Relaxed structures: Cmcm YBO3(100) on Fm-3m SrS(100)

2 cells of YBO3(100) on 6 of SrS(100), with [001] along [011]; the film is strained by −2.0% and −3.4% in the plane and +2.4% along its normal. The learned potential PET-MAD placed the film on the substrate, for up to three pairs of terminations. DFT then relaxed up to 6 Å on each side of the interface, with the rest of the substrate held and the rest of the film rigid, and the same atoms of each slab alone.

The interface (48 B, 144 O, 36 S, 36 Sr and 48 Y atoms), relaxed in r2SCAN+rVV10:
312
Lattice="8.5205 0 0 0 12.7808 0 0 0 53.76" pbc="T T F"
S 0.004 0.003 7.31
S 4.264 0.003 7.31
S 0.004 4.264 7.31
S 4.264 4.264 7.31
S 0.004 8.524 7.31
S 4.264 8.524 7.31
Sr 2.134 2.133 7.356
Sr 6.394 2.133 7.356
Sr 2.134 6.393 7.356
Sr 6.394 6.393 7.356
Sr 2.134 10.653 7.356
Sr 6.394 10.653 7.356
Sr 0.005 0.004 10.298
Sr 4.265 0.004 10.298
S 2.133 2.134 10.313
S 6.393 2.134 10.313
Sr 0.005 4.264 10.298
Sr 4.265 4.264 10.298
S 2.133 6.395 10.313
S 6.393 6.395 10.313
Sr 0.005 8.524 10.298
Sr 4.265 8.524 10.298
S 2.133 10.655 10.313
S 6.393 10.655 10.313
S 0 0 13.32
S 4.26 0 13.32
Sr 2.13 2.13 13.32
Sr 6.39 2.13 13.32
S 0 4.26 13.32
S 4.26 4.26 13.32
Sr 2.13 6.39 13.32
Sr 6.39 6.39 13.32
S 0 8.521 13.32
S 4.26 8.521 13.32
Sr 2.13 10.651 13.32
Sr 6.39 10.651 13.32
Sr 0 0 16.333
Sr 4.26 0 16.333
S 2.13 2.13 16.333
S 6.39 2.13 16.333
Sr 0 4.26 16.333
Sr 4.26 4.26 16.333
S 2.13 6.39 16.333
S 6.39 6.39 16.333
Sr 0 8.521 16.333
Sr 4.26 8.521 16.333
S 2.13 10.651 16.333
S 6.39 10.651 16.333
Sr 2.132 2.127 19.21
Sr 6.393 2.127 19.21
S 0.003 4.273 19.324
S 4.262 4.313 19.251
S 0.002 12.724 19.252
S 4.263 12.763 19.324
Sr 2.086 6.408 19.422
Sr 6.44 6.408 19.422
Sr 2.18 10.628 19.423
Sr 6.346 10.628 19.422
S 4.263 8.481 19.562
S 0.003 8.555 19.562
S 2.134 2.124 22.022
S 6.394 2.128 22.022
Sr 0.003 0.156 22.061
Sr 4.263 4.095 22.059
Sr 4.266 0.294 22.477
Sr 0.006 3.957 22.474
S 2.081 6.159 22.527
S 6.449 6.154 22.525
S 2.188 10.876 22.526
S 6.342 10.872 22.527
Sr 4.27 8.323 22.933
Sr 0.01 8.704 22.931
O 3.04 0.89 24.924
O 5.515 0.887 24.927
O 1.255 3.356 24.927
O 7.3 3.354 24.924
O 3.07 7.601 25.117
O 5.484 7.601 25.117
O 1.224 9.424 25.117
O 7.33 9.423 25.116
Y 2.138 5.476 25.208
Y 6.413 5.474 25.207
Y 2.152 11.549 25.207
Y 6.397 11.547 25.207
B 4.277 0.632 25.574
B 0.016 3.61 25.573
B 4.277 7.229 25.73
B 0.016 9.795 25.729
O 0.015 5.125 25.799
O 4.276 5.684 25.808
O 0.015 11.339 25.809
O 4.275 11.898 25.8
Y 2.146 2.122 26.748
Y 6.407 2.121 26.747
O 4.277 1.318 26.945
O 0.015 2.924 26.945
O 1.273 0.105 27.003
O 7.28 0.104 27.005
O 3.02 4.139 27.004
O 5.533 4.137 27.002
B 4.277 4.812 27.052
B 0.016 5.839 27.102
O 1.276 6.521 27.114
O 7.276 6.52 27.114
O 4.277 7.745 27.137
Y 2.147 8.512 27.082
Y 6.407 8.511 27.082
O 0.016 9.278 27.136
O 3.016 10.504 27.114
O 5.536 10.502 27.113
B 4.276 11.183 27.102
B 0.016 12.211 27.052
O 0.017 4.953 28.273
O 4.277 5.631 28.296
O 0.018 11.392 28.296
O 4.277 12.07 28.273
B 4.277 0.805 28.396
B 0.016 3.437 28.396
B 4.278 7.129 28.493
B 0.016 9.893 28.493
O 3.055 1.15 29.018
O 5.5 1.151 29.019
O 1.239 3.091 29.017
O 7.314 3.091 29.02
Y 2.139 5.273 29.054
Y 6.416 5.273 29.052
O 3.052 7.47 29.12
O 5.503 7.471 29.121
O 1.241 9.552 29.12
O 7.311 9.552 29.121
Y 2.155 11.749 29.055
Y 6.4 11.75 29.051
Y 2.148 2.121 30.849
O 3.057 4.309 30.811
O 5.5 4.329 30.817
O 1.237 6.321 30.813
O 7.315 6.304 30.817
Y 2.148 8.511 30.849
O 3.057 10.7 30.811
O 5.5 10.719 30.817
O 1.237 12.712 30.813
O 7.315 12.695 30.817
Y 6.407 2.12 30.855
Y 6.407 8.51 30.855
B 0.015 0.286 31.445
B 4.28 3.959 31.445
B 0.015 6.677 31.445
B 4.28 10.349 31.445
O 0.017 1.77 31.596
O 4.278 2.474 31.598
O 0.017 8.161 31.596
O 4.278 8.864 31.598
O 3.018 0.941 32.838
O 5.524 0.941 32.837
B 4.272 1.629 32.837
B 0.022 2.614 32.837
O 1.274 3.302 32.837
O 7.287 3.296 32.836
O 4.276 4.555 32.838
Y 2.146 5.316 32.836
Y 6.408 5.315 32.837
O 0.016 6.079 32.837
O 3.018 7.331 32.838
O 5.524 7.332 32.837
B 4.272 8.019 32.837
B 0.022 9.004 32.837
O 1.274 9.693 32.837
O 7.287 9.686 32.836
O 4.276 10.945 32.838
Y 2.146 11.706 32.836
Y 6.408 11.705 32.837
O 0.016 12.47 32.837
O 0.016 1.77 34.078
O 4.279 2.472 34.078
O 0.016 8.161 34.078
O 4.279 8.863 34.078
B 0.015 0.285 34.23
B 4.28 3.957 34.231
B 0.015 6.676 34.23
B 4.28 10.348 34.231
Y 2.148 2.121 34.824
Y 6.407 2.119 34.821
Y 2.148 8.512 34.824
Y 6.407 8.51 34.821
O 3.057 4.308 34.863
O 5.5 4.33 34.857
O 1.238 6.321 34.861
O 7.316 6.303 34.858
O 3.057 10.699 34.863
O 5.5 10.721 34.857
O 1.238 12.712 34.861
O 7.316 12.693 34.858
O 3.057 1.114 36.599
O 5.5 1.134 36.605
O 1.237 3.126 36.601
O 7.315 3.109 36.604
Y 2.148 5.316 36.638
Y 6.407 5.315 36.643
O 3.057 7.504 36.599
O 5.5 7.524 36.605
O 1.237 9.517 36.601
O 7.315 9.499 36.604
Y 2.148 11.707 36.638
Y 6.407 11.705 36.643
B 4.28 0.764 37.233
B 0.015 3.482 37.233
B 4.28 7.154 37.233
B 0.015 9.872 37.233
O 0.017 4.965 37.384
O 4.278 5.669 37.386
O 0.017 11.356 37.384
O 4.278 12.06 37.386
O 1.274 0.107 38.625
O 7.287 0.101 38.624
O 4.276 1.36 38.626
Y 2.146 2.121 38.624
Y 6.408 2.12 38.625
O 0.016 2.884 38.625
O 3.018 4.136 38.626
O 5.524 4.136 38.625
B 4.272 4.824 38.625
B 0.022 5.809 38.625
O 1.274 6.498 38.625
O 7.287 6.491 38.624
O 4.276 7.75 38.626
Y 2.146 8.511 38.624
Y 6.408 8.51 38.625
O 0.016 9.274 38.625
O 3.018 10.527 38.626
O 5.524 10.527 38.625
B 4.272 11.215 38.625
B 0.022 12.199 38.625
O 0.016 4.965 39.866
O 4.279 5.668 39.866
O 0.016 11.356 39.866
O 4.279 12.058 39.866
B 4.28 0.762 40.018
B 0.015 3.481 40.018
B 4.28 7.153 40.018
B 0.015 9.871 40.018
O 5.5 1.135 40.645
O 1.238 3.126 40.649
O 7.316 3.108 40.646
Y 2.148 5.316 40.612
Y 6.407 5.314 40.609
O 5.5 7.525 40.645
O 1.238 9.517 40.649
O 7.316 9.498 40.646
Y 2.148 11.707 40.612
Y 6.407 11.705 40.609
O 3.057 1.113 40.651
O 3.057 7.504 40.651
Y 2.147 2.121 42.389
Y 6.407 2.121 42.393
O 3.057 4.322 42.404
O 5.498 4.322 42.403
O 1.237 6.309 42.405
O 7.317 6.309 42.402
Y 2.147 8.511 42.389
Y 6.407 8.511 42.393
O 3.057 10.713 42.404
O 5.498 10.712 42.403
O 1.237 12.699 42.405
O 7.317 12.7 42.402
B 0.017 0.26 43.034
B 4.278 3.982 43.034
B 0.017 6.65 43.034
B 4.278 10.373 43.034
O 0.016 1.773 43.173
O 4.276 2.469 43.174
O 0.016 8.163 43.173
O 4.276 8.859 43.174
O 3.011 0.936 44.374
O 5.544 0.938 44.371
B 4.278 1.607 44.36
B 0.018 2.634 44.36
O 1.284 3.302 44.372
O 7.272 3.305 44.373
O 3.011 7.327 44.374
O 5.544 7.329 44.371
B 4.278 7.998 44.36
B 0.018 9.024 44.36
O 1.284 9.693 44.372
O 7.272 9.695 44.373
O 4.277 4.535 44.454
O 0.015 6.096 44.454
O 4.277 10.925 44.454
O 0.015 12.487 44.454
Y 2.147 5.315 44.594
Y 6.406 5.317 44.595
Y 2.147 11.705 44.594
Y 6.406 11.708 44.595
O 0.018 1.881 45.661
O 4.279 2.359 45.663
O 0.018 8.271 45.661
O 4.279 8.75 45.663
B 0.017 0.324 45.879
B 4.276 3.918 45.879
B 0.017 6.714 45.879
B 4.276 10.308 45.879
Y 2.148 2.118 46.14
Y 6.408 2.124 46.141
Y 2.148 8.509 46.14
Y 6.408 8.514 46.141
O 1.275 0.063 46.452
O 7.277 0.067 46.452
O 3.016 4.174 46.452
O 5.535 4.178 46.452
O 1.275 6.453 46.452
O 7.277 6.457 46.452
O 3.016 10.565 46.452
O 5.535 10.568 46.452

The strained slab of Cmcm YBO3(100) alone (48 B, 144 O and 48 Y atoms), relaxed in r2SCAN+rVV10:
240
Lattice="8.5205 0 0 0 12.7808 0 0 0 34.56" pbc="T T F"
O 3.018 0.976 6.563
O 5.54 0.976 6.563
O 1.28 3.261 6.564
O 7.279 3.262 6.563
O 3.018 7.366 6.563
O 5.54 7.367 6.564
O 1.28 9.651 6.564
O 7.278 9.652 6.564
Y 2.15 5.313 6.874
Y 6.41 5.315 6.874
Y 2.149 11.704 6.874
Y 6.409 11.704 6.874
B 4.279 0.718 7.138
B 0.019 3.52 7.138
B 4.279 7.108 7.138
B 0.018 9.91 7.139
O 0.02 5.07 7.362
O 4.28 5.558 7.362
O 0.019 11.46 7.362
O 4.279 11.949 7.362
Y 2.149 2.119 8.426
Y 6.409 2.119 8.424
Y 2.149 8.509 8.426
Y 6.409 8.509 8.428
O 1.284 0.107 8.644
O 7.275 0.108 8.643
O 4.279 1.341 8.56
O 0.018 2.896 8.561
O 3.015 4.13 8.644
O 5.545 4.131 8.644
O 1.285 6.497 8.644
O 7.276 6.498 8.643
O 4.279 7.732 8.561
O 0.018 9.287 8.561
O 3.014 10.52 8.644
O 5.544 10.521 8.644
B 4.28 4.805 8.653
B 0.02 5.823 8.653
B 4.279 11.195 8.653
B 0.019 12.213 8.653
O 0.02 4.963 9.842
O 4.279 5.665 9.842
O 0.019 11.354 9.842
O 4.279 12.055 9.842
B 4.28 0.79 9.978
B 0.018 3.447 9.979
B 4.28 7.181 9.978
B 0.018 9.838 9.979
O 3.057 1.129 10.607
O 5.502 1.129 10.608
O 1.241 3.109 10.607
O 7.317 3.109 10.609
Y 2.149 5.314 10.62
Y 6.41 5.314 10.617
O 3.058 7.519 10.607
O 5.503 7.52 10.607
O 1.241 9.5 10.607
O 7.316 9.499 10.608
Y 2.149 11.705 10.62
Y 6.41 11.705 10.617
Y 2.15 2.119 12.399
Y 6.409 2.118 12.404
O 3.059 4.307 12.361
O 5.503 4.327 12.367
O 1.24 6.32 12.362
O 7.317 6.302 12.366
Y 2.15 8.51 12.399
Y 6.409 8.508 12.404
O 3.059 10.698 12.361
O 5.503 10.717 12.367
O 1.24 12.71 12.362
O 7.317 12.693 12.366
B 0.017 0.285 12.995
B 4.282 3.957 12.995
B 0.017 6.675 12.995
B 4.282 10.348 12.995
O 0.019 1.768 13.146
O 4.28 2.472 13.147
O 0.019 8.159 13.146
O 4.28 8.863 13.147
O 3.02 0.939 14.388
O 5.527 0.939 14.387
B 4.274 1.627 14.387
B 0.024 2.612 14.387
O 1.276 3.3 14.387
O 7.289 3.294 14.386
O 4.278 4.553 14.387
Y 2.148 5.314 14.386
Y 6.41 5.313 14.387
O 0.018 6.077 14.387
O 3.02 7.33 14.388
O 5.527 7.33 14.387
B 4.274 8.018 14.387
B 0.024 9.002 14.387
O 1.276 9.691 14.387
O 7.289 9.684 14.386
O 4.278 10.944 14.387
Y 2.148 11.705 14.386
Y 6.41 11.704 14.387
O 0.018 12.468 14.387
O 0.018 1.769 15.628
O 4.281 2.471 15.628
O 0.018 8.159 15.628
O 4.281 8.861 15.628
B 0.017 0.284 15.779
B 4.283 3.956 15.78
B 0.017 6.674 15.779
B 4.283 10.346 15.78
Y 2.15 2.119 16.374
Y 6.409 2.117 16.37
O 3.059 4.306 16.413
O 5.502 4.328 16.406
O 1.24 6.32 16.411
O 7.318 6.301 16.408
Y 2.15 8.51 16.374
Y 6.409 8.508 16.37
O 3.059 10.697 16.413
O 5.502 10.719 16.406
O 1.24 12.71 16.411
O 7.318 12.692 16.408
O 3.059 1.112 18.149
O 3.059 7.503 18.149
O 5.503 1.132 18.155
O 1.24 3.124 18.15
O 7.317 3.107 18.154
Y 2.15 5.314 18.187
Y 6.409 5.313 18.192
O 5.503 7.522 18.155
O 1.24 9.515 18.15
O 7.317 9.498 18.154
Y 2.15 11.705 18.187
Y 6.409 11.704 18.192
B 4.282 0.762 18.783
B 0.017 3.48 18.783
B 4.282 7.152 18.783
B 0.017 9.87 18.783
O 0.019 4.964 18.934
O 4.28 5.668 18.935
O 0.019 11.354 18.934
O 4.28 12.058 18.935
O 1.276 0.105 20.175
O 7.289 0.099 20.174
O 4.278 1.358 20.175
Y 2.148 2.119 20.174
Y 6.41 2.118 20.175
O 0.018 2.882 20.175
O 3.02 4.134 20.176
O 5.527 4.135 20.175
B 4.274 4.822 20.175
B 0.024 5.807 20.175
O 1.276 6.496 20.175
O 7.289 6.489 20.174
O 4.278 7.748 20.175
Y 2.148 8.509 20.174
Y 6.41 8.508 20.175
O 0.018 9.273 20.175
O 3.02 10.525 20.176
O 5.527 10.525 20.175
B 4.274 11.213 20.175
B 0.024 12.198 20.175
O 0.018 4.964 21.416
O 4.281 5.666 21.416
O 0.018 11.354 21.416
O 4.281 12.056 21.416
B 4.283 0.76 21.568
B 0.017 3.479 21.567
B 4.283 7.151 21.568
B 0.017 9.869 21.567
O 3.059 1.111 22.201
O 5.502 1.133 22.194
O 1.24 3.124 22.199
O 7.318 3.106 22.196
Y 2.15 5.315 22.162
Y 6.409 5.313 22.159
O 3.059 7.502 22.201
O 5.502 7.524 22.194
O 1.24 9.515 22.199
O 7.318 9.496 22.196
Y 2.15 11.705 22.162
Y 6.409 11.703 22.159
Y 2.149 2.119 23.938
Y 6.409 2.119 23.942
Y 2.149 8.51 23.938
Y 6.409 8.509 23.942
O 3.059 4.32 23.953
O 5.5 4.32 23.953
O 1.239 6.307 23.954
O 7.319 6.307 23.951
O 3.059 10.711 23.953
O 5.5 10.71 23.953
O 1.239 12.697 23.954
O 7.319 12.698 23.951
B 0.019 0.258 24.584
B 4.28 3.98 24.583
B 0.019 6.648 24.584
B 4.28 10.371 24.583
O 0.018 1.771 24.722
O 4.278 2.467 24.723
O 0.018 8.161 24.722
O 4.278 8.858 24.723
O 3.014 0.935 25.923
O 5.546 0.937 25.92
B 4.28 1.605 25.909
B 0.02 2.632 25.91
O 1.286 3.301 25.921
O 7.274 3.303 25.923
O 3.014 7.325 25.923
O 5.546 7.327 25.92
B 4.28 7.996 25.909
B 0.02 9.023 25.91
O 1.286 9.691 25.921
O 7.274 9.693 25.923
O 4.279 4.533 26.004
O 0.017 6.095 26.003
O 4.279 10.923 26.004
O 0.017 12.485 26.003
Y 2.149 5.313 26.143
Y 6.408 5.315 26.145
Y 2.149 11.703 26.143
Y 6.408 11.706 26.145
O 0.02 1.879 27.211
O 4.281 2.357 27.212
O 0.02 8.27 27.211
O 4.281 8.748 27.212
B 0.019 0.322 27.428
B 4.278 3.916 27.429
B 0.019 6.713 27.428
B 4.278 10.306 27.429
Y 2.15 2.116 27.689
Y 6.41 2.122 27.69
Y 2.15 8.507 27.689
Y 6.41 8.512 27.69
O 1.277 0.061 28.002
O 7.279 0.065 28.002
O 3.018 4.172 28.001
O 5.537 4.176 28.002
O 1.277 6.452 28.002
O 7.279 6.456 28.002
O 3.018 10.563 28.001
O 5.537 10.566 28.002
